Relaxed structures: I4/mmm Bi2O2Se(112) on F-43m BP(111)B

2 cells of Bi2O2Se(112) on 8 of BP(111)B, with [11-1] along [10-1]; the film is strained by +0.9% and −4.5% in the plane and +2.1% along its normal. The learned potential PET-MAD placed the film on the substrate, for up to three pairs of terminations. DFT then relaxed up to 6 Å on each side of the interface, with the rest of the substrate held and the rest of the film rigid, and the same atoms of each slab alone.

The strained slab of I4/mmm Bi2O2Se(112) alone (36 Bi, 36 O and 18 Se atoms), relaxed in r2SCAN+rVV10:
90
Lattice="6.4021 0 0 0 11.0887 0 0 0 34.56" pbc="T T F"
Bi 5.67 0.284 6.756
Bi 5.67 5.832 6.756
O 0.922 1.611 7.126
Se 4.226 3.057 7.147
O 0.922 4.505 7.128
O 0.923 7.157 7.127
Se 4.227 8.602 7.147
O 0.923 10.049 7.128
Bi 2.532 0.288 7.886
Bi 2.532 5.831 7.886
Bi 0.349 3.058 8.67
Bi 0.351 8.602 8.672
Se 5.277 0.285 9.52
Se 5.277 5.83 9.52
O 2.086 1.628 9.626
O 2.086 4.486 9.626
O 2.086 7.173 9.626
O 2.087 10.03 9.626
Bi 3.699 3.059 10.364
Bi 3.7 8.603 10.365
Bi 1.486 0.281 11.361
Bi 1.486 5.825 11.361
O 3.12 1.684 12.157
Se 6.32 3.062 12.161
O 3.121 4.431 12.159
O 3.12 7.228 12.157
Se 6.32 8.607 12.161
O 3.121 9.975 12.159
Bi 4.805 0.287 12.98
Bi 4.805 5.832 12.98
Bi 2.521 3.045 13.892
Bi 2.521 8.589 13.892
Se 0.993 0.29 14.719
O 4.197 1.659 14.717
O 4.196 4.456 14.715
Se 0.993 5.834 14.719
O 4.197 7.203 14.717
O 4.196 10 14.715
Bi 5.88 3.06 15.538
Bi 5.88 8.604 15.538
Bi 3.597 0.272 16.45
Bi 3.597 5.817 16.45
O 5.272 1.684 17.273
Se 2.069 3.062 17.277
O 5.273 4.431 17.275
O 5.272 7.228 17.273
Se 2.069 8.607 17.277
O 5.273 9.975 17.275
Bi 0.554 0.287 18.096
Bi 0.554 5.832 18.096
Bi 4.672 3.045 19.008
Bi 4.672 8.589 19.008
Se 3.145 0.29 19.835
O 6.348 1.659 19.833
O 6.347 4.456 19.831
Se 3.145 5.834 19.835
O 6.348 7.203 19.833
O 6.347 10 19.831
Bi 1.63 3.06 20.654
Bi 1.63 8.604 20.654
Bi 5.748 0.272 21.566
Bi 5.748 5.817 21.566
O 1.021 1.684 22.389
Se 4.221 3.062 22.393
O 1.022 4.431 22.391
O 1.021 7.228 22.389
Se 4.221 8.607 22.393
O 1.022 9.975 22.391
Bi 2.706 0.287 23.212
Bi 2.706 5.832 23.212
Bi 0.45 3.055 24.165
Bi 0.45 8.599 24.165
O 2.062 1.633 24.929
O 2.061 4.484 24.927
O 2.062 7.178 24.929
O 2.061 10.029 24.927
Se 5.269 0.287 25.012
Se 5.269 5.831 25.012
Bi 3.807 3.057 25.864
Bi 3.807 8.601 25.864
Bi 1.623 0.283 26.675
Bi 1.623 5.828 26.675
O 3.231 1.607 27.415
Se 6.31 3.06 27.407
O 3.231 4.506 27.416
O 3.231 7.152 27.415
Se 6.31 8.604 27.407
O 3.231 10.05 27.416
Bi 4.896 0.283 27.785
Bi 4.896 5.827 27.785

The interface (72 B, 36 Bi, 36 O, 72 P and 18 Se atoms), relaxed in r2SCAN+rVV10:
234
Lattice="6.4021 0 0 0 11.0887 0 0 0 60.48" pbc="T T F"
P 1.612 4.647 6.776
P 4.813 10.192 6.776
B 4.804 0.757 8.173
B 0.177 3.83 8.171
B 3.058 3.818 8.162
B 1.603 6.301 8.173
B 3.378 9.374 8.171
B 6.26 9.362 8.162
B 1.6 0.954 8.463
B 4.801 6.498 8.463
P 4.816 4.637 8.639
P 1.615 10.182 8.639
P 3.226 1.886 8.658
P 6.389 1.893 8.654
P 0.025 7.43 8.658
P 3.188 7.437 8.654
P 1.617 4.649 9.16
P 4.818 10.193 9.16
B 4.786 4.62 10.727
B 1.585 10.164 10.727
B 3.204 1.881 10.759
B 6.387 1.879 10.758
B 0.003 7.425 10.759
B 3.186 7.423 10.758
B 1.603 4.63 11.016
B 4.804 10.174 11.016
P 3.171 0.026 11.446
P 4.793 2.798 11.421
P 6.372 5.57 11.446
P 1.592 8.342 11.421
P 0.017 0.033 11.462
P 1.598 2.768 11.47
P 3.218 5.577 11.462
P 4.799 8.313 11.47
B 0 0 13.419
B 3.201 0 13.419
B 1.601 2.772 13.419
B 4.802 2.772 13.419
B 0 5.544 13.419
B 3.201 5.544 13.419
B 1.601 8.316 13.419
B 4.802 8.316 13.419
P 1.601 0.924 14.072
P 4.802 0.924 14.072
P 0 3.696 14.072
P 3.201 3.696 14.072
P 1.601 6.468 14.072
P 4.802 6.468 14.072
P 0 9.241 14.072
P 3.201 9.241 14.072
B 1.601 0.924 16.033
B 4.802 0.924 16.033
B 0 3.696 16.033
B 3.201 3.696 16.033
B 1.601 6.468 16.033
B 4.802 6.468 16.033
B 0 9.241 16.033
B 3.201 9.241 16.033
P 0 1.848 16.686
P 3.201 1.848 16.686
P 1.601 4.62 16.686
P 4.802 4.62 16.686
P 0 7.393 16.686
P 3.201 7.393 16.686
P 1.601 10.165 16.686
P 4.802 10.165 16.686
B 0 1.848 18.646
B 3.201 1.848 18.646
B 1.601 4.62 18.646
B 4.802 4.62 18.646
B 0 7.393 18.646
B 3.201 7.393 18.646
B 1.601 10.165 18.646
B 4.802 10.165 18.646
P 0 0 19.3
P 3.201 0 19.3
P 1.601 2.772 19.3
P 4.802 2.772 19.3
P 0 5.544 19.3
P 3.201 5.544 19.3
P 1.601 8.316 19.3
P 4.802 8.316 19.3
B 0 0 21.26
B 3.201 0 21.26
B 1.601 2.772 21.26
B 4.802 2.772 21.26
B 0 5.544 21.26
B 3.201 5.544 21.26
B 1.601 8.316 21.26
B 4.802 8.316 21.26
P 1.601 0.924 21.913
P 4.802 0.924 21.913
P 0 3.696 21.913
P 3.201 3.696 21.913
P 1.601 6.468 21.913
P 4.802 6.468 21.913
P 0 9.241 21.913
P 3.201 9.241 21.913
B 1.601 0.924 23.873
B 4.802 0.924 23.873
B 0 3.696 23.873
B 3.201 3.696 23.873
B 1.601 6.468 23.873
B 4.802 6.468 23.873
B 0 9.241 23.873
B 3.201 9.241 23.873
P 0 1.848 24.527
P 3.201 1.848 24.527
P 1.601 4.62 24.527
P 4.802 4.62 24.527
P 0 7.393 24.527
P 3.201 7.393 24.527
P 1.601 10.165 24.527
P 4.802 10.165 24.527
B 3.197 1.854 26.39
B 6.4 1.842 26.512
B 1.609 4.604 26.507
B 4.791 4.612 26.514
B 0.003 7.395 26.495
B 3.198 7.391 26.515
B 1.606 10.182 26.51
B 4.799 10.186 26.517
P 3.197 0.06 27.137
P 1.629 2.737 27.134
P 4.762 2.749 27.133
P 0.009 0.005 27.164
P 0.006 5.523 27.158
P 3.193 5.536 27.153
P 1.61 8.333 27.17
P 4.792 8.335 27.155
B 3.175 0.691 28.985
B 2.166 2.386 28.979
B 4.209 2.436 28.987
B 0.041 5.978 29.047
B 5.216 8.113 29.042
B 0.059 0.008 29.102
B 3.17 5.562 29.088
B 1.175 8.068 29.061
P 4.884 0.878 29.847
P 4.768 6.427 29.795
P 3.151 3.761 29.858
P 0.012 9.304 29.872
P 1.561 0.89 30.036
P 1.642 6.443 29.952
Se 2.879 3.756 32.08
Bi 4.234 0.917 32.448
Bi 4.25 6.551 32.537
O 5.913 7.859 32.922
Se 2.807 9.255 32.872
O 5.886 10.681 32.934
O 5.89 2.252 32.973
O 5.896 5.189 32.979
Bi 1.094 0.883 33.616
Bi 1.097 6.55 33.666
Bi 5.282 9.282 34.505
Bi 5.445 3.71 34.562
O 0.641 2.337 35.399
O 0.647 5.077 35.406
O 0.623 7.819 35.424
O 0.627 10.688 35.41
Se 3.78 0.935 35.54
Se 3.787 6.453 35.48
Bi 2.327 3.685 36.35
Bi 2.275 9.272 36.265
Bi 6.388 0.926 37.11
Bi 0.008 6.496 37.129
O 1.657 2.329 38
Se 4.855 3.698 38.003
O 1.655 5.076 37.999
O 1.657 7.874 38
Se 4.855 9.242 38.003
O 1.655 10.62 37.999
Bi 3.34 0.928 38.821
Bi 3.34 6.473 38.821
Bi 1.056 3.716 39.734
Bi 1.056 9.26 39.734
Se 5.931 0.926 40.56
O 2.731 2.304 40.557
O 2.732 5.101 40.558
Se 5.931 6.47 40.56
O 2.731 7.848 40.557
O 2.732 10.646 40.558
Bi 4.416 3.7 41.379
Bi 4.416 9.245 41.379
Bi 2.132 0.943 42.292
Bi 2.132 6.488 42.292
O 3.808 2.329 43.116
Se 0.605 3.698 43.119
O 3.807 5.076 43.115
O 3.808 7.874 43.116
Se 0.605 9.242 43.119
O 3.807 10.62 43.115
Bi 5.492 0.928 43.937
Bi 5.492 6.473 43.937
Bi 3.208 3.716 44.849
Bi 3.208 9.26 44.849
Se 1.68 0.926 45.676
O 4.883 2.304 45.673
O 4.884 5.101 45.674
Se 1.68 6.47 45.676
O 4.883 7.848 45.673
O 4.884 10.646 45.674
Bi 0.165 3.7 46.495
Bi 0.165 9.245 46.495
Bi 4.283 0.943 47.407
Bi 4.283 6.488 47.407
O 5.959 2.329 48.232
Se 2.756 3.698 48.234
O 5.958 5.076 48.231
O 5.959 7.874 48.232
Se 2.756 9.242 48.234
O 5.958 10.62 48.231
Bi 1.241 0.928 49.053
Bi 1.241 6.473 49.053
Bi 5.387 3.705 50.006
Bi 5.387 9.25 50.006
O 0.597 2.276 50.768
O 0.597 5.127 50.77
O 0.597 7.82 50.768
O 0.597 10.671 50.77
Se 3.804 0.929 50.853
Se 3.804 6.473 50.853
Bi 2.342 3.703 51.705
Bi 2.342 9.248 51.705
Bi 0.159 0.932 52.517
Bi 0.159 6.477 52.517
Se 4.845 3.7 53.249
Se 4.845 9.245 53.249
O 1.766 2.254 53.257
O 1.766 5.153 53.256
O 1.766 7.799 53.257
O 1.766 10.697 53.256
Bi 3.431 0.933 53.626
Bi 3.431 6.477 53.626
